Relaxed structures from a DFT study of interstitial Fe at the perfect 60° dislocation in Si (Fd-3m)

They can include metastable forms and reference structures, such as a clean host or a free molecule. Learned potentials proposed many of the starting structures, and made any amorphous part.

The defect in the dipole's cell (FeSi576, charge +1, net moment 2.1 μB), relaxed in r2SCAN:
577
Lattice="18.2425 -18.9558 -1.0481 21.6862 18.9558 0.6063 0 0 15.3992" pbc="T T T"
Si 23.825 -0.404 -0.184
Si 25.966 0.44 -0.197
Si 17.626 -2.759 -0.064
Si 19.82 -16.199 0.01
Si 22.106 -15.402 0.022
Si 20.049 -6.721 0.049
Si 22.261 -5.926 0.047
Si 15.475 -3.595 0.004
Si 22.105 -3.56 -0.036
Si 24.315 -2.741 -0.016
Si 15.481 -15.429 0.067
Si 15.638 -13.078 0.136
Si 22.274 -13.033 0.071
Si 24.548 -12.271 0.111
Si 17.844 -12.248 0.088
Si 17.891 -9.888 0.106
Si 24.594 -9.876 0.108
Si 20.102 -9.085 0.081
Si 13.498 -6.829 0.145
Si 26.842 -6.651 0.121
Si 15.641 -5.947 0.084
Si 29.093 -3.309 0.138
Si 11.297 -3.174 0.141
Si 13.54 -9.147 0.175
Si 26.85 -9.076 0.166
Si 29.095 -5.762 0.184
Si 11.341 -9.879 0.344
Si 31.534 -2.64 0.348
Si 10.891 -0.926 0.329
Si 32.224 -0.331 0.447
Si 9.128 -6.141 0.481
Si 38.788 -0.421 0.509
Si 34.494 0.399 0.526
Si 6.913 -6.785 0.605
Si 9.143 -3.856 0.59
Si 34.95 2.733 0.728
Si 4.989 -2.746 0.756
Si 30.799 3.838 0.901
Si 33.026 6.771 0.88
Si 5.431 -0.41 0.969
Si 7.706 0.312 1.038
Si 1.139 0.414 0.971
Si 30.813 6.124 1.003
Si 8.399 2.62 1.133
Si 28.598 9.865 1.141
Si 29.048 0.91 1.153
Si 28.642 3.159 1.337
Si 10.842 3.29 1.341
Si 10.841 5.743 1.296
Si 26.439 6.819 1.334
Si 13.087 9.058 1.313
Si 26.397 9.137 1.307
Si 24.3 13.07 1.347
Si 17.678 5.91 1.432
Si 24.297 5.935 1.396
Si 13.095 6.632 1.359
Si 19.889 6.708 1.431
Si 19.836 9.072 1.4
Si 15.343 9.86 1.372
Si 22.047 9.879 1.375
Si 22.093 12.24 1.394
Si 15.387 12.255 1.368
Si 17.661 13.019 1.409
Si 24.455 15.422 1.419
Si 15.624 2.725 1.495
Si 22.311 2.746 1.543
Si 17.833 3.545 1.515
Si 24.462 3.582 1.477
Si 17.824 15.389 1.458
Si 20.111 16.19 1.471
Si 13.975 -0.455 1.672
Si 20.539 -0.413 1.725
Si 16.115 0.389 1.661
Si 22.717 0.403 1.732
Si 27.184 -0.298 1.752
Si 18.754 -15.399 1.946
Si 18.755 -3.567 1.877
Si 25.543 -3.5 1.941
Si 14.375 -2.805 1.922
Si 20.941 -2.761 1.867
Si 16.518 -16.236 1.973
Si 18.929 -13.038 2.003
Si 21.168 -12.238 1.997
Si 21.22 -9.869 2.006
Si 16.796 -9.096 2.036
Si 23.458 -9.081 2.022
Si 16.737 -6.742 2.01
Si 23.42 -6.701 1.984
Si 18.922 -5.927 1.965
Si 25.654 -5.885 2.022
Si 12.361 -3.904 2.047
Si 27.784 -2.612 1.998
Si 14.576 -12.26 2.068
Si 14.612 -9.923 2.096
Si 27.974 -9.923 2.11
Si 30.227 -6.624 2.134
Si 12.434 -6.186 2.121
Si 32.517 -5.885 2.243
Si 10.237 -9.163 2.307
Si 32.634 -3.499 2.281
Si 34.981 -2.765 2.346
Si 31.167 0.704 2.273
Si 10.229 -6.863 2.368
Si 35.498 -0.434 2.44
Si 8.124 -2.948 2.548
Si 37.765 0.382 2.455
Si 5.865 -5.964 2.553
Si 5.938 -3.638 2.651
Si 33.955 3.612 2.67
Si 10.845 -0.893 2.775
Si 31.753 2.929 2.767
Si 34.057 5.943 2.776
Si 2.183 -0.395 2.899
Si 4.473 0.406 2.936
Si 8.567 -0.667 2.958
Si 4.951 2.743 2.995
Si 29.72 6.824 2.978
Si 29.699 9.127 3.039
Si 7.298 3.465 3.06
Si 7.42 5.856 3.093
Si 27.55 6.051 3.241
Si 9.709 6.598 3.197
Si 11.962 9.899 3.22
Si 25.308 9.938 3.225
Si 12.15 2.625 3.321
Si 14.287 5.875 3.305
Si 16.522 6.689 3.344
Si 23.192 6.728 3.319
Si 16.482 9.069 3.307
Si 23.136 9.083 3.294
Si 18.72 9.858 3.324
Si 18.77 12.228 3.333
Si 25.343 12.264 3.259
Si 21.01 13.031 3.329
Si 25.561 2.794 3.419
Si 14.398 3.493 3.384
Si 21.179 3.556 3.448
Si 27.647 3.727 3.364
Si 21.008 5.915 3.363
Si 21.184 15.393 3.389
Si 23.428 16.222 3.372
Si 12.691 0.307 3.501
Si 18.994 2.747 3.462
Si 17.222 -0.422 3.628
Si 19.387 0.4 3.621
Si 23.923 -0.393 3.68
Si 26.09 0.483 3.678
Si 15.486 -3.6 3.849
Si 22.108 -3.555 3.813
Si 17.634 -2.765 3.792
Si 24.325 -2.741 3.836
Si 19.817 -16.196 3.863
Si 15.462 -15.43 3.905
Si 22.101 -15.395 3.872
Si 22.272 -13.029 3.92
Si 17.841 -12.25 3.935
Si 20.102 -9.084 3.929
Si 20.05 -6.719 3.895
Si 15.64 -5.955 3.939
Si 22.264 -5.922 3.895
Si 11.219 -2.993 3.854
Si 15.631 -13.076 3.973
Si 24.545 -12.267 3.958
Si 17.889 -9.889 3.954
Si 24.593 -9.875 3.955
Si 26.848 -9.078 4.015
Si 13.511 -6.871 4.049
Si 26.838 -6.653 3.969
Si 29.088 -5.768 4.03
Si 29.078 -3.318 3.979
Si 13.544 -9.181 4.053
Si 11.339 -9.907 4.199
Si 31.5 -2.647 4.19
Si 32.052 -0.311 4.22
Si 9.136 -6.094 4.318
Si 34.391 0.41 4.319
Si 6.923 -6.759 4.447
Si 9.135 -3.796 4.414
Si 38.797 -0.428 4.37
Si 5.014 -2.747 4.622
Si 34.921 2.731 4.565
Si 33.019 6.739 4.738
Si 1.127 0.419 4.819
Si 30.812 3.777 4.777
Si 5.533 -0.422 4.858
Si 30.806 6.076 4.866
Si 7.877 0.291 4.975
Si 8.433 2.626 4.993
Si 28.602 9.888 4.986
Si 10.848 5.747 5.149
Si 26.425 6.863 5.128
Si 26.393 9.172 5.127
Si 10.857 3.297 5.199
Si 24.298 5.943 5.24
Si 13.098 6.634 5.21
Si 13.088 9.058 5.164
Si 15.345 9.855 5.223
Si 22.048 9.879 5.227
Si 15.391 12.246 5.221
Si 22.095 12.241 5.247
Si 24.306 13.065 5.209
Si 15.613 2.725 5.342
Si 28.719 2.99 5.315
Si 24.454 3.588 5.33
Si 17.674 5.907 5.284
Si 19.888 6.705 5.284
Si 19.836 9.071 5.251
Si 17.663 13.013 5.262
Si 17.829 15.38 5.313
Si 24.47 15.42 5.283
Si 20.111 16.186 5.325
Si 22.305 2.752 5.386
Si 17.829 3.539 5.366
Si 13.843 -0.5 5.495
Si 16.012 0.377 5.497
Si 22.716 0.409 5.549
Si 20.551 -0.414 5.556
Si 18.759 -3.57 5.731
Si 20.944 -2.761 5.716
Si 27.241 -0.328 5.668
Si 16.498 -16.227 5.82
Si 18.744 -15.399 5.797
Si 21.166 -12.24 5.847
Si 23.416 -6.705 5.835
Si 18.93 -5.929 5.816
Si 12.289 -3.736 5.809
Si 25.539 -3.511 5.795
Si 14.377 -2.808 5.76
Si 18.926 -13.039 5.853
Si 14.593 -12.276 5.923
Si 21.217 -9.871 5.856
Si 16.801 -9.095 5.886
Si 23.456 -9.086 5.872
Si 16.746 -6.739 5.86
Si 12.386 -6.06 5.936
Si 25.65 -5.894 5.874
Si 27.786 -2.646 5.857
Si 14.629 -9.949 5.955
Si 27.973 -9.92 5.96
Si 30.225 -6.621 5.982
Si 10.24 -9.143 6.144
Si 32.513 -5.882 6.086
Si 32.627 -3.494 6.124
Si 10.22 -6.841 6.206
Si 34.969 -2.768 6.19
Si 35.452 -0.43 6.23
Si 37.74 0.392 6.29
Si 31.375 0.636 6.252
Si 5.882 -5.959 6.408
Si 8.186 -2.948 6.422
Si 29.087 0.885 6.367
Si 5.982 -3.628 6.515
Si 33.998 3.609 6.543
Si 31.813 2.919 6.647
Si 34.075 5.938 6.632
Si 2.167 -0.392 6.729
Si 4.437 0.418 6.746
Si 4.952 2.748 6.835
Si 29.713 6.84 6.819
Si 8.767 -0.724 6.916
Si 7.299 3.48 6.899
Si 7.419 5.866 6.937
Si 29.704 9.142 6.88
Si 9.708 6.603 7.045
Si 27.576 3.9 7.125
Si 27.502 6.181 7.055
Si 23.142 9.085 7.145
Si 11.962 9.901 7.069
Si 25.326 9.912 7.086
Si 25.361 12.249 7.116
Si 12.152 2.594 7.18
Si 14.394 3.483 7.237
Si 14.283 5.867 7.157
Si 21.016 5.914 7.214
Si 16.518 6.684 7.195
Si 23.201 6.73 7.17
Si 16.479 9.063 7.158
Si 18.717 9.855 7.175
Si 18.768 12.223 7.185
Si 21.006 13.027 7.18
Si 21.177 15.389 7.24
Si 23.415 16.226 7.215
Si 18.998 2.747 7.312
Si 25.566 2.792 7.255
Si 21.185 3.553 7.302
Si 17.221 -0.417 7.444
Si 12.753 0.281 7.424
Si 23.823 -0.402 7.516
Si 19.399 0.399 7.453
Si 25.964 0.441 7.501
Si 17.627 -2.759 7.635
Si 19.823 -16.199 7.707
Si 22.108 -15.402 7.72
Si 20.05 -6.719 7.748
Si 22.262 -5.924 7.747
Si 15.475 -3.595 7.703
Si 22.105 -3.559 7.663
Si 24.315 -2.74 7.683
Si 15.485 -15.421 7.781
Si 15.642 -13.072 7.836
Si 22.275 -13.033 7.77
Si 24.548 -12.271 7.81
Si 17.847 -12.244 7.787
Si 17.892 -9.885 7.805
Si 24.593 -9.877 7.807
Si 20.104 -9.082 7.78
Si 13.498 -6.829 7.843
Si 26.839 -6.655 7.82
Si 15.641 -5.947 7.783
Si 29.088 -3.321 7.839
Si 11.297 -3.174 7.841
Si 13.54 -9.147 7.872
Si 26.848 -9.08 7.866
Si 29.09 -5.771 7.884
Si 11.34 -9.878 8.042
Si 10.891 -0.926 8.029
Si 31.525 -2.669 8.057
Si 9.128 -6.14 8.18
Si 32.211 -0.385 8.166
Si 38.791 -0.419 8.212
Si 34.513 0.371 8.2
Si 6.913 -6.785 8.305
Si 9.143 -3.855 8.289
Si 34.96 2.728 8.438
Si 4.99 -2.745 8.456
Si 30.807 3.822 8.609
Si 33.024 6.772 8.571
Si 5.432 -0.41 8.668
Si 7.707 0.312 8.737
Si 1.142 0.413 8.671
Si 30.815 6.112 8.707
Si 29.008 0.942 8.791
Si 8.399 2.62 8.832
Si 28.599 9.865 8.84
Si 28.636 3.184 9.036
Si 10.842 3.289 9.04
Si 10.841 5.742 8.995
Si 26.441 6.818 9.036
Si 13.086 9.056 9.013
Si 26.398 9.136 9.008
Si 24.3 13.069 9.048
Si 17.677 5.91 9.132
Si 24.298 5.936 9.096
Si 13.094 6.631 9.059
Si 19.889 6.707 9.131
Si 19.836 9.071 9.1
Si 15.343 9.856 9.072
Si 22.047 9.878 9.075
Si 15.387 12.249 9.069
Si 22.094 12.238 9.095
Si 17.66 13.018 9.11
Si 24.456 15.421 9.12
Si 15.623 2.725 9.194
Si 22.314 2.747 9.243
Si 17.833 3.545 9.215
Si 24.466 3.583 9.175
Si 17.823 15.387 9.163
Si 20.109 16.192 9.176
Si 13.975 -0.455 9.372
Si 20.541 -0.412 9.425
Si 27.186 -0.299 9.45
Si 16.115 0.389 9.361
Si 22.72 0.405 9.434
Si 18.768 -15.39 9.644
Si 18.755 -3.565 9.577
Si 25.543 -3.498 9.641
Si 14.375 -2.805 9.622
Si 20.942 -2.759 9.566
Si 16.538 -16.223 9.673
Si 18.936 -13.03 9.702
Si 21.173 -12.234 9.695
Si 21.222 -9.866 9.705
Si 16.799 -9.091 9.735
Si 23.46 -9.079 9.721
Si 16.739 -6.738 9.71
Si 23.421 -6.699 9.683
Si 18.924 -5.925 9.665
Si 25.655 -5.884 9.721
Si 12.361 -3.905 9.746
Si 27.785 -2.613 9.698
Si 14.584 -12.249 9.765
Si 14.613 -9.914 9.795
Si 27.972 -9.926 9.81
Si 30.223 -6.631 9.834
Si 12.435 -6.186 9.821
Si 32.513 -5.897 9.943
Si 10.237 -9.162 10.005
Si 32.63 -3.517 9.984
Si 34.965 -2.769 10.043
Si 31.056 0.657 9.981
Si 10.229 -6.862 10.066
Si 35.514 -0.445 10.14
Si 37.768 0.404 10.148
Fe 33.375 1.078 10.147
Si 8.125 -2.949 10.248
Si 5.865 -5.964 10.251
Si 5.939 -3.637 10.351
Si 33.954 3.641 10.372
Si 10.845 -0.894 10.474
Si 31.746 2.928 10.499
Si 34.061 5.968 10.471
Si 2.185 -0.396 10.598
Si 4.474 0.406 10.636
Si 8.567 -0.667 10.658
Si 4.952 2.743 10.694
Si 29.72 6.824 10.676
Si 29.699 9.127 10.737
Si 7.298 3.465 10.759
Si 7.419 5.855 10.792
Si 27.552 6.048 10.945
Si 9.708 6.596 10.896
Si 11.96 9.895 10.919
Si 25.309 9.936 10.926
Si 12.149 2.625 11.021
Si 14.286 5.875 11.005
Si 16.521 6.688 11.044
Si 23.192 6.727 11.019
Si 16.481 9.068 11.007
Si 23.136 9.082 10.994
Si 18.72 9.857 11.024
Si 18.77 12.226 11.033
Si 25.344 12.262 10.96
Si 21.01 13.03 11.029
Si 25.563 2.796 11.119
Si 14.397 3.493 11.083
Si 21.18 3.557 11.148
Si 27.652 3.724 11.076
Si 21.008 5.916 11.063
Si 21.185 15.392 11.088
Si 23.429 16.222 11.071
Si 12.691 0.307 11.201
Si 18.995 2.747 11.161
Si 17.222 -0.422 11.328
Si 19.388 0.4 11.321
Si 23.932 -0.39 11.381
Si 26.101 0.487 11.381
Si 15.486 -3.599 11.548
Si 22.11 -3.552 11.513
Si 17.635 -2.765 11.492
Si 24.327 -2.739 11.536
Si 19.823 -16.195 11.561
Si 15.492 -15.397 11.596
Si 22.104 -15.394 11.571
Si 22.273 -13.028 11.62
Si 17.853 -12.237 11.635
Si 20.107 -9.078 11.628
Si 20.053 -6.714 11.595
Si 15.641 -5.953 11.639
Si 22.266 -5.919 11.595
Si 11.219 -2.994 11.554
Si 15.644 -13.051 11.673
Si 24.545 -12.267 11.658
Si 17.895 -9.879 11.654
Si 24.592 -9.875 11.655
Si 26.847 -9.08 11.714
Si 13.511 -6.869 11.749
Si 26.836 -6.657 11.669
Si 29.084 -5.773 11.729
Si 29.076 -3.326 11.676
Si 13.544 -9.179 11.754
Si 11.338 -9.903 11.898
Si 31.489 -2.647 11.874
Si 32.019 -0.316 11.876
Si 9.137 -6.094 12.018
Si 6.923 -6.758 12.146
Si 9.135 -3.797 12.114
Si 38.796 -0.425 12.058
Si 34.462 0.433 12.06
Si 5.014 -2.747 12.322
Si 34.963 2.767 12.267
Si 33.016 6.745 12.438
Si 1.126 0.42 12.515
Si 30.806 3.778 12.494
Si 5.533 -0.422 12.558
Si 30.804 6.077 12.565
Si 7.877 0.291 12.675
Si 8.432 2.626 12.693
Si 28.601 9.889 12.684
Si 10.847 5.746 12.85
Si 26.427 6.859 12.832
Si 26.394 9.169 12.829
Si 10.857 3.297 12.899
Si 24.298 5.942 12.941
Si 13.098 6.633 12.91
Si 13.087 9.057 12.865
Si 15.344 9.854 12.925
Si 22.048 9.878 12.926
Si 15.389 12.245 12.923
Si 22.096 12.24 12.946
Si 24.306 13.065 12.909
Si 15.612 2.725 13.042
Si 28.719 2.974 13.03
Si 24.453 3.586 13.031
Si 17.674 5.907 12.984
Si 19.887 6.705 12.984
Si 19.836 9.071 12.951
Si 17.662 13.013 12.96
Si 17.826 15.38 13.004
Si 24.471 15.42 12.982
Si 20.108 16.189 13.019
Si 22.305 2.752 13.086
Si 17.829 3.539 13.065
Si 13.843 -0.5 13.195
Si 16.011 0.377 13.196
Si 22.719 0.409 13.248
Si 20.553 -0.413 13.255
Si 18.76 -3.569 13.431
Si 20.945 -2.76 13.416
Si 27.256 -0.322 13.375
Si 16.505 -16.225 13.512
Si 18.75 -15.399 13.493
Si 21.167 -12.239 13.548
Si 23.417 -6.704 13.535
Si 18.931 -5.927 13.516
Si 12.289 -3.736 13.509
Si 25.541 -3.509 13.494
Si 14.377 -2.808 13.46
Si 18.927 -13.037 13.552
Si 14.596 -12.269 13.624
Si 21.218 -9.87 13.556
Si 16.803 -9.092 13.587
Si 23.457 -9.085 13.572
Si 16.747 -6.737 13.561
Si 12.386 -6.06 13.637
Si 25.651 -5.892 13.574
Si 27.789 -2.644 13.554
Si 14.63 -9.944 13.657
Si 27.974 -9.919 13.659
Si 30.225 -6.62 13.682
Si 10.24 -9.144 13.846
Si 32.511 -5.875 13.785
Si 32.624 -3.483 13.813
Si 10.22 -6.842 13.906
Si 34.969 -2.771 13.88
Si 31.386 0.648 13.913
Si 35.461 -0.438 13.973
Si 37.745 0.393 13.979
Si 5.882 -5.959 14.107
Si 8.186 -2.949 14.122
Si 29.105 0.875 14.107
Si 5.982 -3.628 14.215
Si 34.004 3.629 14.234
Si 31.823 2.926 14.349
Si 34.076 5.953 14.332
Si 2.165 -0.391 14.427
Si 4.435 0.418 14.446
Si 4.952 2.748 14.537
Si 29.71 6.845 14.516
Si 8.767 -0.724 14.616
Si 7.299 3.48 14.6
Si 7.419 5.866 14.638
Si 29.702 9.146 14.578
Si 9.708 6.604 14.745
Si 27.575 3.888 14.833
Si 27.504 6.171 14.758
Si 23.141 9.085 14.845
Si 11.962 9.902 14.769
Si 25.326 9.913 14.785
Si 25.361 12.25 14.815
Si 12.152 2.594 14.88
Si 14.394 3.483 14.937
Si 14.283 5.868 14.857
Si 21.015 5.914 14.914
Si 16.518 6.684 14.895
Si 23.2 6.73 14.87
Si 16.479 9.064 14.858
Si 18.717 9.855 14.874
Si 18.767 12.224 14.883
Si 21.006 13.028 14.878
Si 21.177 15.39 14.934
Si 23.415 16.226 14.913
Si 18.998 2.746 15.011
Si 25.561 2.79 14.958
Si 21.183 3.553 15.001
Si 17.221 -0.417 15.144
Si 12.753 0.281 15.124
Si 19.399 0.399 15.151
